SrRhSn (P4/nmm)

The starting structure is a guess, made by putting other elements into a structure that a learned potential had relaxed, and scaling its cell.

Structure relaxed by r2SCAN in a DFT program. Relaxed separately: the hybrid HSE06.

Computing times, on virtual CPUs of a shared AMD EPYC server
Method | k-points | One run
r2SCAN | 8×8×5 | 44 s on 1 CPU
r2SCAN+SOC | 8×8×5 | 2.6 min on 1 CPU
HISS | 7×7×4 | 50 s on 4 CPUs
HSE06 | 7×7×4 | 51 s on 4 CPUs
One run is the wall time to compute the 6-atom cell from scratch, at fixed geometry with those k-points, plus any analysis of its bands, orbitals and charges, which differs between methods.

The plasma energy is the unscreened one, from the bands' slopes on the Fermi surface, which was sampled on a fine grid of its own, and not on the k-mesh. It is not the plasmon's energy, which is shifted by transitions between bands. Among metals that have been measured, Drude fits to optical data mostly come within 10% of such values for simple and noble metals. They are up to about 40% lower for transition metals and their compounds, and lower still for strongly correlated ones. The mean over directions is a root mean square. The resistivity is only the part that phonons cause in a perfect, ordered crystal, by the Boltzmann equation with harmonic phonons and no thermal expansion. In tests, half of 74 compounds measured 1.1 to 2 times r2SCAN's value, or 1.2 to 2.1 times PBEsol's, in part from their defects. A quarter measured more, carbides often several times as much, and a few about a third less than was computed. The mean over directions is the inverse of the mean conductivity, and is near a polycrystal's value. HSE06 tends to make a metal's bands too wide and its moments too large, so a GGA is often nearer to measurement.

The crystal is tetragonal (P4/nmm). Its primitive cell in extended XYZ format, in Å:
6
Lattice="4.5461 0 0 0 4.5461 0 0 0 7.5025" pbc="T T T"
Sr 2.273 0 2.357
Sr 0 2.273 5.146
Rh 0 0 0
Rh 2.273 2.273 0
Sn 2.273 0 6.082
Sn 0 2.273 1.421

Property | Method and value
Formation energy (eV/atom) | r2SCAN gives −0.682, HSE06 gives −0.731
Volume per atom (Å³) | r2SCAN gives 25.84, HSE06 gives 25.76
Resistivity from phonons at 300 K (mean over directions), in μΩ cm | r2SCAN gives 36.2
Drude plasma energy (mean over directions), in eV | r2SCAN gives 3.35

It has no band gap in r2SCAN. It has none in HISS or HSE06 either.

At 0 K, r2SCAN finds no imaginary vibration in a supercell of 108 atoms, though the machine-learned potential SevenNet-l3i5 finds it unstable, with imaginary vibration at the zone centre (down to 39i cm⁻¹).